Relaxed structures: P-3m1 HfSe2(0001) on Ibam SiS2(110)

12 cells of HfSe2(0001) on 5 of SiS2(110), with [5-4-10] along [1-13]; the film is strained by +3.9% and −0.1% in the plane and −1.3% along its normal. The learned potential PET-MAD placed the film on the substrate, for up to three pairs of terminations. DFT then relaxed up to 6 Å on each side of the interface, with the rest of the substrate held and the rest of the film rigid, and the same atoms of each slab alone.

The interface (48 Hf, 80 S, 96 Se and 40 Si atoms), relaxed in r2SCAN+rVV10:
264
Lattice="-8.2868 -5.5059 0 11.0491 -11.0119 0 0 0 56" pbc="T T F"
S 2.759 -13.888 6.887
S -0.003 -8.382 6.887
S 5.522 -8.382 6.887
S -2.765 -2.876 6.887
S 2.76 -2.876 6.887
S -0.004 -11.992 8.119
S 5.52 -11.992 8.119
S -2.766 -6.486 8.119
S 2.758 -6.486 8.119
S -0.004 -0.98 8.119
Si 1.38 -13.575 8.482
Si 4.139 -13.576 8.483
Si 6.904 -13.575 8.482
Si -4.148 -8.07 8.483
Si -1.383 -8.069 8.482
Si 1.377 -8.07 8.483
Si 4.142 -8.069 8.482
Si 6.901 -8.07 8.483
Si -1.386 -2.564 8.483
Si 1.38 -2.564 8.482
S -2.764 -9.66 8.821
S 2.76 -9.66 8.821
S 8.285 -9.66 8.821
S -5.526 -4.154 8.821
S -0.002 -4.154 8.821
S 2.759 -13.256 10.075
S -5.528 -7.75 10.075
S -0.003 -7.75 10.075
S 5.521 -7.75 10.075
S -2.766 -2.244 10.075
S 0 -11.245 11.76
S 5.524 -11.245 11.76
S -2.762 -5.739 11.76
S 2.762 -5.739 11.76
S 0 -0.233 11.76
S -2.762 -9.3 12.903
S 2.762 -9.3 12.903
S 8.287 -9.3 12.903
S -5.524 -3.793 12.903
S 0 -3.793 12.903
Si -1.381 -10.864 13.338
Si 1.381 -10.864 13.338
Si 4.143 -10.864 13.338
Si 6.906 -10.864 13.338
Si 9.668 -10.864 13.338
Si -6.906 -5.358 13.338
Si -4.143 -5.358 13.338
Si -1.381 -5.358 13.338
Si 1.381 -5.358 13.338
Si 4.143 -5.358 13.338
S 2.762 -12.428 13.772
S 8.287 -12.428 13.772
S -5.524 -6.922 13.772
S 0 -6.922 13.772
S 5.524 -6.922 13.772
S 2.762 -15.988 14.916
S 0 -10.482 14.916
S 5.524 -10.482 14.916
S -2.762 -4.976 14.916
S 2.762 -4.976 14.916
S 5.524 -14.072 16.57
S -2.762 -8.566 16.57
S 2.762 -8.566 16.57
S 8.287 -8.566 16.57
S 0 -3.06 16.57
S 2.762 -12.127 17.713
S 8.287 -12.127 17.713
S -5.524 -6.621 17.713
S 0 -6.621 17.713
S 5.525 -6.621 17.713
Si 1.381 -13.691 18.148
Si 4.143 -13.691 18.148
Si 6.906 -13.691 18.148
Si -4.143 -8.185 18.148
Si -1.381 -8.185 18.148
Si 1.381 -8.185 18.148
Si 4.143 -8.185 18.148
Si 6.906 -8.185 18.148
Si -1.381 -2.679 18.148
Si 1.381 -2.679 18.148
S 2.762 -15.255 18.583
S 0 -9.749 18.583
S 5.524 -9.749 18.583
S -2.762 -4.243 18.583
S 2.762 -4.243 18.583
S 0 -13.301 19.727
S 5.525 -13.303 19.726
S -2.763 -7.8 19.727
S 2.763 -7.799 19.727
S 0 -2.288 19.726
S 0.029 -5.812 21.317
S 2.712 -11.322 21.395
S 8.336 -11.308 21.352
S -5.562 -5.808 21.381
S 5.571 -5.81 21.432
S 5.524 -9.401 22.517
S -2.784 -3.876 22.512
S 2.799 -3.855 22.554
S 2.769 -14.874 22.678
S 0.015 -9.364 22.693
Si 4.147 -10.976 22.933
Si 6.904 -10.982 22.898
Si -4.138 -5.473 22.934
Si -1.37 -5.428 22.885
Si 1.393 -5.419 22.913
Si 1.396 -10.955 23.036
Si 9.662 -10.957 22.992
Si -1.369 -10.95 23.048
Si -6.902 -5.461 23.009
Si 4.16 -5.442 22.99
S 5.527 -12.559 23.307
S -2.723 -7.019 23.328
S 2.752 -6.995 23.39
S -0.009 -1.515 23.422
S 0.012 -12.517 23.486
S 8.225 -10.638 24.526
S -0.005 -5.001 24.457
S -2.779 -10.598 24.602
S 2.833 -10.611 24.566
S -5.475 -5.163 24.561
Se 5.519 -11.23 27.637
Se 6.449 -7.557 27.644
Se -2.763 -2.967 27.645
Se 4.583 -14.891 27.677
Se 1.824 -12.152 27.667
Se 9.226 -10.3 27.704
Se -0.927 -9.385 27.655
Se 2.744 -8.459 27.659
Se -3.683 -6.641 27.655
Se -0.005 -5.733 27.719
Se 3.655 -4.809 27.664
Se 0.906 -2.045 27.66
Hf 0.283 -13.683 29.209
Hf 3.965 -12.762 29.188
Hf 7.654 -11.849 29.181
Hf -2.479 -10.935 29.172
Hf 1.207 -10.017 29.184
Hf 4.887 -9.095 29.16
Hf -5.244 -8.177 29.176
Hf -1.561 -7.267 29.211
Hf 2.125 -6.348 29.223
Hf -7.994 -5.426 29.221
Hf -4.317 -4.506 29.177
Hf -0.635 -3.592 29.2
Se 2.427 -14.295 30.734
Se 6.108 -13.386 30.708
Se -0.35 -11.548 30.716
Se 3.347 -10.629 30.706
Se 7.011 -9.724 30.709
Se -3.112 -8.815 30.713
Se 0.578 -7.901 30.733
Se 4.277 -6.974 30.713
Se -5.851 -6.05 30.72
Se -2.195 -5.127 30.722
Se 1.504 -4.201 30.728
Se -1.268 -1.466 30.727
Se 4.541 -14.945 33.817
Se 1.779 -12.192 33.817
Se 5.462 -11.274 33.817
Se 9.145 -10.357 33.817
Se -0.983 -9.439 33.817
Se 2.7 -8.521 33.817
Se 6.383 -7.604 33.817
Se -3.746 -6.686 33.817
Se -0.063 -5.768 33.817
Se 3.62 -4.851 33.817
Se -2.825 -3.015 33.817
Se 0.858 -2.098 33.817
Hf 0.229 -13.734 35.341
Hf 3.912 -12.816 35.341
Hf 7.595 -11.899 35.341
Hf -2.533 -10.981 35.341
Hf 1.15 -10.063 35.341
Hf 4.833 -9.146 35.341
Hf -5.296 -8.228 35.341
Hf -1.613 -7.31 35.341
Hf 2.07 -6.393 35.341
Hf -8.058 -5.475 35.341
Hf -4.375 -4.557 35.341
Hf -0.692 -3.64 35.341
Se 2.364 -14.358 36.865
Se 6.047 -13.44 36.865
Se -0.398 -11.605 36.865
Se 3.285 -10.687 36.865
Se 6.968 -9.77 36.865
Se -3.16 -8.852 36.865
Se 0.523 -7.934 36.865
Se 4.206 -7.017 36.865
Se -5.923 -6.099 36.865
Se -2.24 -5.181 36.865
Se 1.444 -4.264 36.865
Se -1.319 -1.511 36.865
Se 4.541 -14.945 39.929
Se 1.779 -12.192 39.929
Se 5.462 -11.274 39.929
Se 9.145 -10.357 39.929
Se -0.983 -9.439 39.929
Se 2.7 -8.521 39.929
Se 6.383 -7.604 39.929
Se -3.746 -6.686 39.929
Se -0.063 -5.768 39.929
Se 3.62 -4.851 39.929
Se -2.825 -3.015 39.929
Se 0.858 -2.098 39.929
Hf 0.229 -13.734 41.454
Hf 3.912 -12.816 41.454
Hf 7.595 -11.899 41.454
Hf -2.533 -10.981 41.454
Hf 1.15 -10.063 41.454
Hf 4.833 -9.146 41.454
Hf -5.296 -8.228 41.454
Hf -1.613 -7.31 41.454
Hf 2.07 -6.393 41.454
Hf -8.058 -5.475 41.454
Hf -4.375 -4.557 41.454
Hf -0.692 -3.64 41.454
Se 2.364 -14.358 42.977
Se 6.047 -13.44 42.977
Se -0.398 -11.605 42.977
Se 3.285 -10.687 42.977
Se 6.968 -9.77 42.977
Se -3.16 -8.852 42.977
Se 0.523 -7.934 42.977
Se 4.206 -7.017 42.977
Se -5.923 -6.099 42.977
Se -2.24 -5.181 42.977
Se 1.444 -4.264 42.977
Se -1.319 -1.511 42.977
Se 4.499 -14.986 46.079
Se 1.737 -12.233 46.079
Se 5.42 -11.315 46.079
Se 9.103 -10.398 46.079
Se -1.025 -9.48 46.079
Se 2.658 -8.562 46.079
Se 6.341 -7.645 46.079
Se -3.787 -6.727 46.079
Se -0.104 -5.809 46.079
Se 3.579 -4.892 46.079
Se -2.867 -3.056 46.079
Se 0.816 -2.139 46.079
Hf 0.189 -13.767 47.596
Hf 3.872 -12.85 47.596
Hf 7.555 -11.932 47.596
Hf -2.574 -11.014 47.596
Hf 1.109 -10.097 47.596
Hf 4.792 -9.179 47.596
Hf -5.336 -8.261 47.596
Hf -1.653 -7.344 47.596
Hf 2.03 -6.426 47.596
Hf -8.098 -5.508 47.596
Hf -4.415 -4.591 47.596
Hf -0.732 -3.673 47.596
Se 2.319 -14.399 49.116
Se 6.002 -13.481 49.116
Se -0.443 -11.646 49.116
Se 3.24 -10.728 49.116
Se 6.923 -9.811 49.116
Se -3.205 -8.893 49.116
Se 0.478 -7.975 49.116
Se 4.161 -7.058 49.116
Se -5.968 -6.14 49.116
Se -2.285 -5.223 49.116
Se 1.398 -4.305 49.116
Se -1.364 -1.552 49.116

The strained slab of P-3m1 HfSe2(0001) alone (48 Hf and 96 Se atoms), relaxed in r2SCAN+rVV10:
144
Lattice="-8.2868 -5.5059 0 11.0491 -11.0119 0 0 0 34.56" pbc="T T F"
Se 4.599 -14.89 6.55
Se 1.837 -12.138 6.55
Se 5.52 -11.22 6.55
Se 9.203 -10.302 6.55
Se -0.925 -9.384 6.55
Se 2.758 -8.467 6.55
Se 6.44 -7.549 6.55
Se -3.687 -6.631 6.55
Se -0.004 -5.714 6.55
Se 3.678 -4.796 6.55
Se -2.766 -2.961 6.55
Se 0.916 -2.043 6.55
Hf 0.288 -13.68 8.077
Hf 3.971 -12.763 8.077
Hf 7.654 -11.845 8.077
Hf -2.474 -10.927 8.077
Hf 1.209 -10.01 8.077
Hf 4.892 -9.092 8.077
Hf -5.236 -8.174 8.077
Hf -1.553 -7.257 8.077
Hf 2.13 -6.339 8.078
Hf -7.999 -5.421 8.077
Hf -4.316 -4.503 8.077
Hf -0.632 -3.586 8.077
Se 2.424 -14.301 9.604
Se 6.107 -13.384 9.604
Se -0.338 -11.549 9.604
Se 3.345 -10.631 9.604
Se 7.028 -9.714 9.604
Se -3.1 -8.796 9.604
Se 0.582 -7.878 9.604
Se 4.266 -6.961 9.604
Se -5.863 -6.043 9.604
Se -2.18 -5.125 9.604
Se 1.504 -4.208 9.604
Se -1.259 -1.454 9.604
Se 4.551 -14.936 12.702
Se 1.789 -12.183 12.702
Se 5.472 -11.265 12.702
Se 9.155 -10.347 12.702
Se -0.973 -9.43 12.702
Se 2.71 -8.512 12.702
Se 6.393 -7.595 12.702
Se -3.736 -6.677 12.702
Se -0.053 -5.759 12.702
Se 3.63 -4.842 12.702
Se -2.815 -3.006 12.702
Se 0.868 -2.088 12.702
Hf 0.239 -13.725 14.226
Hf 3.922 -12.807 14.226
Hf 7.605 -11.89 14.226
Hf -2.523 -10.972 14.226
Hf 1.16 -10.054 14.226
Hf 4.843 -9.137 14.226
Hf -5.285 -8.219 14.226
Hf -1.602 -7.301 14.226
Hf 2.08 -6.384 14.226
Hf -8.048 -5.466 14.226
Hf -4.365 -4.548 14.226
Hf -0.682 -3.631 14.226
Se 2.374 -14.349 15.75
Se 6.057 -13.431 15.75
Se -0.388 -11.596 15.75
Se 3.295 -10.678 15.75
Se 6.978 -9.761 15.75
Se -3.15 -8.843 15.75
Se 0.533 -7.925 15.75
Se 4.216 -7.008 15.75
Se -5.912 -6.09 15.75
Se -2.229 -5.172 15.75
Se 1.454 -4.255 15.75
Se -1.309 -1.502 15.75
Se 4.551 -14.936 18.814
Se 1.789 -12.183 18.814
Se 5.472 -11.265 18.814
Se 9.155 -10.347 18.814
Se -0.973 -9.43 18.814
Se 2.71 -8.512 18.814
Se 6.393 -7.595 18.814
Se -3.736 -6.677 18.814
Se -0.053 -5.759 18.814
Se 3.63 -4.842 18.814
Se -2.815 -3.006 18.814
Se 0.868 -2.088 18.814
Hf 0.239 -13.725 20.338
Hf 3.922 -12.807 20.338
Hf 7.605 -11.89 20.338
Hf -2.523 -10.972 20.338
Hf 1.16 -10.054 20.338
Hf 4.843 -9.137 20.338
Hf -5.285 -8.219 20.338
Hf -1.602 -7.301 20.338
Hf 2.08 -6.384 20.338
Hf -8.048 -5.466 20.338
Hf -4.365 -4.548 20.338
Hf -0.682 -3.631 20.338
Se 2.374 -14.349 21.862
Se 6.057 -13.431 21.862
Se -0.388 -11.596 21.862
Se 3.295 -10.678 21.862
Se 6.978 -9.761 21.862
Se -3.15 -8.843 21.862
Se 0.533 -7.925 21.862
Se 4.216 -7.008 21.862
Se -5.912 -6.09 21.862
Se -2.229 -5.172 21.862
Se 1.454 -4.255 21.862
Se -1.309 -1.502 21.862
Se 4.51 -14.977 24.964
Se 1.747 -12.224 24.964
Se 5.43 -11.306 24.964
Se 9.113 -10.388 24.964
Se -1.015 -9.471 24.964
Se 2.668 -8.553 24.964
Se 6.351 -7.635 24.964
Se -3.777 -6.718 24.964
Se -0.094 -5.8 24.964
Se 3.589 -4.882 24.964
Se -2.857 -3.047 24.964
Se 0.827 -2.13 24.964
Hf 0.199 -13.758 26.481
Hf 3.882 -12.84 26.481
Hf 7.565 -11.923 26.481
Hf -2.564 -11.005 26.481
Hf 1.119 -10.087 26.481
Hf 4.803 -9.17 26.481
Hf -5.326 -8.252 26.481
Hf -1.643 -7.334 26.481
Hf 2.04 -6.417 26.481
Hf -8.088 -5.499 26.481
Hf -4.405 -4.582 26.481
Hf -0.722 -3.664 26.481
Se 2.329 -14.39 28
Se 6.012 -13.472 28
Se -0.433 -11.637 28
Se 3.25 -10.719 28
Se 6.933 -9.802 28
Se -3.195 -8.884 28
Se 0.488 -7.966 28
Se 4.171 -7.049 28
Se -5.957 -6.131 28
Se -2.274 -5.213 28
Se 1.409 -4.296 28
Se -1.354 -1.543 28
